Relaxed point defects in Ca3Pd4Bi8 (Pbam)

Each is one defect in a periodic cell, named by the atoms that it adds and removes. Nearby atoms may have rearranged, and its site needn't be the most stable one. Unless it was free, the lattice is the bulk crystal's, which may come from another functional.

One interstitial Cd atom (Bi48Ca18CdPd24), relaxed in r2SCAN+rVV10 with the lattice free:
91
Lattice="-10.7905 -0.0239 0 -10.7905 -0.0239 -12.5956 -21.6167 -17.266 0.0001" pbc="T T T"
Ca -42.982 -17.249 -12.563
Pd -40.204 -16.584 -10.503
Pd -37.309 -15.99 -10.503
Bi -34.495 -15.841 -10.503
Bi -31.323 -14.62 -10.503
Bi -28.18 -13.632 -10.503
Bi -33.671 -12.318 -10.503
Bi -25.881 -11.16 -10.503
Bi -29.112 -10.189 -10.503
Pd -31.917 -10.05 -10.503
Pd -22.121 -7.382 -10.503
Bi -24.892 -7.264 -10.503
Bi -17.38 -6.256 -10.503
Bi -20.481 -5.097 -10.503
Bi -14.968 -3.895 -10.503
Bi -22.764 -2.499 -10.503
Bi -19.514 -1.87 -10.503
Cd -16.546 -1.332 -10.503
Ca -32.191 -17.225 -8.442
Pd -33.183 -14.25 -8.389
Ca -25.47 -13.9 -8.383
Ca -30.885 -12.069 -8.398
Pd -27.755 -11.739 -8.399
Bi -23.005 -9.346 -8.385
Ca -27.02 -8.707 -8.402
Bi -20.219 -8.032 -8.407
Pd -15.444 -5.704 -8.391
Ca -23.146 -5.289 -8.392
Pd -20.907 -3.137 -8.38
Ca -17.772 -3.667 -8.336
Bi -14.637 -0.592 -8.218
Bi -28.393 -16.548 -8.002
Bi -34.411 -15.808 -6.28
Bi -31.179 -14.772 -6.32
Bi -28.133 -13.561 -6.258
Bi -22.776 -12.333 -6.301
Bi -25.816 -11.115 -6.331
Bi -18.31 -10.162 -6.311
Pd -21.11 -10.008 -6.287
Pd -22.09 -7.336 -6.294
Bi -24.886 -7.232 -6.293
Bi -17.358 -6.248 -6.268
Bi -20.437 -5.017 -6.285
Bi -14.983 -3.787 -6.312
Bi -11.965 -2.455 -6.31
Bi -8.656 -1.609 -6.313
Pd -16.622 -1.444 -6.308
Pd -26.4 -15.941 -6.141
Ca -32.246 -17.261 -4.205
Bi -28.387 -16.732 -4.205
Pd -22.28 -14.199 -4.205
Ca -25.358 -13.761 -4.205
Ca -20.05 -12.07 -4.205
Pd -27.708 -11.642 -4.205
Bi -22.999 -9.331 -4.205
Ca -16.222 -8.657 -4.205
Bi -20.197 -8.044 -4.205
Pd -15.425 -5.643 -4.205
Ca -12.349 -5.228 -4.205
Ca -17.704 -3.518 -4.205
Pd -10.082 -3.093 -4.205
Bi -14.737 -0.769 -4.205
Pd -26.4 -15.941 -2.269
Bi -28.133 -13.561 -2.152
Bi -23.62 -15.784 -2.13
Bi -20.389 -14.748 -2.09
Bi -22.776 -12.333 -2.109
Bi -25.816 -11.115 -2.079
Bi -18.31 -10.162 -2.099
Pd -21.11 -10.008 -2.123
Pd -11.3 -7.312 -2.116
Bi -14.096 -7.209 -2.116
Bi -17.358 -6.248 -2.142
Bi -9.646 -4.993 -2.125
Bi -14.983 -3.787 -2.098
Bi -11.965 -2.455 -2.1
Bi -8.656 -1.609 -2.097
Pd -5.831 -1.421 -2.102
Bi -28.393 -16.548 -0.408
Bi -3.846 -0.568 -0.192
Ca -6.982 -3.643 -0.074
Pd -22.393 -14.226 -0.021
Ca -25.47 -13.9 -0.027
Ca -20.095 -12.045 -0.012
Pd -16.965 -11.715 -0.011
Bi -12.214 -9.322 -0.025
Ca -16.23 -8.683 -0.008
Bi -20.219 -8.032 -0.003
Pd -15.444 -5.704 -0.019
Ca -12.356 -5.265 -0.018
Pd -10.117 -3.113 -0.03
